Relaxed structures: Pm-3m ScF3(100) on Pnnm FeP2(101)

2 cells of ScF3(100) on 1 of FeP2(101), with [01-1] along [10-1]; the film is strained by −1.4% and −1.5% in the plane and +0.4% along its normal. The learned potential PET-MAD placed the film on the substrate, for up to three pairs of terminations. DFT then relaxed up to 6 Å on each side of the interface, with the rest of the substrate held and the rest of the film rigid, and the same atoms of each slab alone.

The interface (30 F, 20 Fe, 40 P and 10 Sc atoms), relaxed in r2SCAN+rVV10:
100
Lattice="5.6158 0 0 0 5.6211 0 0 0 57.6" pbc="T T F"
P 5.399 3.595 7.014
P 2.589 4.847 7.012
Fe 3.391 2.865 7.359
Fe 0.584 5.574 7.356
P 4.145 0.76 7.496
P 1.336 2.056 7.497
P 4.111 3.536 9.254
P 1.305 4.899 9.251
Fe 4.841 0.008 9.662
Fe 2.03 2.805 9.661
P 2.793 0.748 10.04
P 5.598 2.064 10.041
P 2.808 3.545 11.599
P 0 4.886 11.599
Fe 3.544 0 12.005
Fe 0.736 2.811 12.005
P 1.471 0.735 12.41
P 4.279 2.076 12.41
P 1.499 3.545 13.973
P 4.307 4.886 13.973
Fe 2.235 0 14.379
Fe 5.043 2.811 14.379
P 0.163 0.735 14.784
P 2.971 2.076 14.784
P 0.191 3.545 16.347
P 2.999 4.886 16.347
Fe 0.927 0 16.753
Fe 3.735 2.811 16.753
P 4.47 0.735 17.158
P 1.662 2.076 17.158
P 4.498 3.545 18.721
P 1.69 4.886 18.721
Fe 5.234 0 19.127
Fe 2.426 2.811 19.127
P 3.162 0.735 19.532
P 0.354 2.076 19.532
P 3.19 3.545 21.095
P 0.382 4.886 21.095
Fe 3.925 0 21.501
Fe 1.117 2.811 21.501
P 1.853 0.735 21.906
P 4.661 2.076 21.906
P 1.881 3.545 23.469
P 4.689 4.886 23.469
Fe 2.617 0 23.875
Fe 5.425 2.811 23.875
P 0.55 0.733 24.278
P 3.359 2.078 24.282
P 0.563 3.549 25.844
P 3.374 4.876 25.849
Fe 4.126 2.812 26.247
Fe 1.305 5.611 26.255
P 4.854 0.741 26.641
P 2.034 2.071 26.631
P 4.806 3.554 28.326
P 2.049 4.874 28.281
Fe 5.598 0.04 28.614
Fe 2.762 2.749 28.555
P 3.553 0.816 28.877
P 0.772 2.084 28.932
F 0.248 5.038 30.482
F 4.504 1.029 32.308
F 4.064 3.815 32.273
F 1.746 0.586 32.421
Sc 2.893 2.205 32.356
F 1.274 3.356 32.445
Sc 0.095 5.009 32.371
F 2.956 2.228 34.344
F 0.056 5.037 34.389
F 1.506 0.819 36.385
F 4.314 0.819 36.385
Sc 2.91 2.224 36.385
F 1.506 3.63 36.385
F 4.314 3.63 36.385
Sc 0.102 5.035 36.385
F 2.91 2.224 38.409
F 0.102 5.035 38.409
F 1.506 0.819 40.432
F 4.314 0.819 40.432
Sc 2.91 2.224 40.432
F 1.506 3.63 40.432
F 4.314 3.63 40.432
Sc 0.102 5.035 40.432
F 2.91 2.224 42.456
F 0.102 5.035 42.456
F 1.506 0.819 44.48
F 4.314 0.819 44.48
Sc 2.91 2.224 44.48
F 1.506 3.63 44.48
F 4.314 3.63 44.48
Sc 0.102 5.035 44.48
F 2.888 2.214 46.509
F 0.143 5.058 46.475
Sc 0.098 5.038 48.393
F 4.13 3.871 48.531
F 4.53 0.978 48.617
F 1.248 3.455 48.634
F 1.658 0.592 48.683
Sc 2.905 2.231 48.711
F 2.979 2.318 50.536

The strained slab of Pm-3m ScF3(100) alone (30 F and 10 Sc atoms), relaxed in r2SCAN+rVV10:
40
Lattice="5.6158 0 0 0 5.6211 0 0 0 33.6" pbc="T T F"
F 0.141 5.011 6.728
F 4.066 0.604 8.622
F 4.491 3.355 8.622
Sc 0.102 5.003 8.563
F 1.32 1.035 8.667
F 1.749 3.777 8.661
Sc 2.91 2.191 8.827
F 0.097 5.001 10.722
F 2.935 2.188 10.751
F 1.512 0.784 12.754
F 4.32 0.784 12.754
Sc 2.916 2.189 12.754
F 1.512 3.594 12.754
F 4.32 3.594 12.754
Sc 0.108 5 12.754
F 2.916 2.189 14.778
F 0.108 5 14.778
F 1.512 0.784 16.802
F 4.32 0.784 16.802
Sc 2.916 2.189 16.802
F 1.512 3.594 16.802
F 4.32 3.594 16.802
Sc 0.108 5 16.802
F 2.916 2.189 18.826
F 0.108 5 18.826
F 1.512 0.784 20.849
F 4.32 0.784 20.849
Sc 2.916 2.189 20.849
F 1.512 3.594 20.849
F 4.32 3.594 20.849
Sc 0.108 5 20.849
F 0.149 5.023 22.845
F 2.893 2.179 22.878
Sc 0.104 5.002 24.763
F 4.135 3.835 24.9
F 4.536 0.943 24.987
F 1.254 3.42 25.004
F 1.663 0.556 25.053
Sc 2.91 2.196 25.08
F 2.985 2.282 26.905
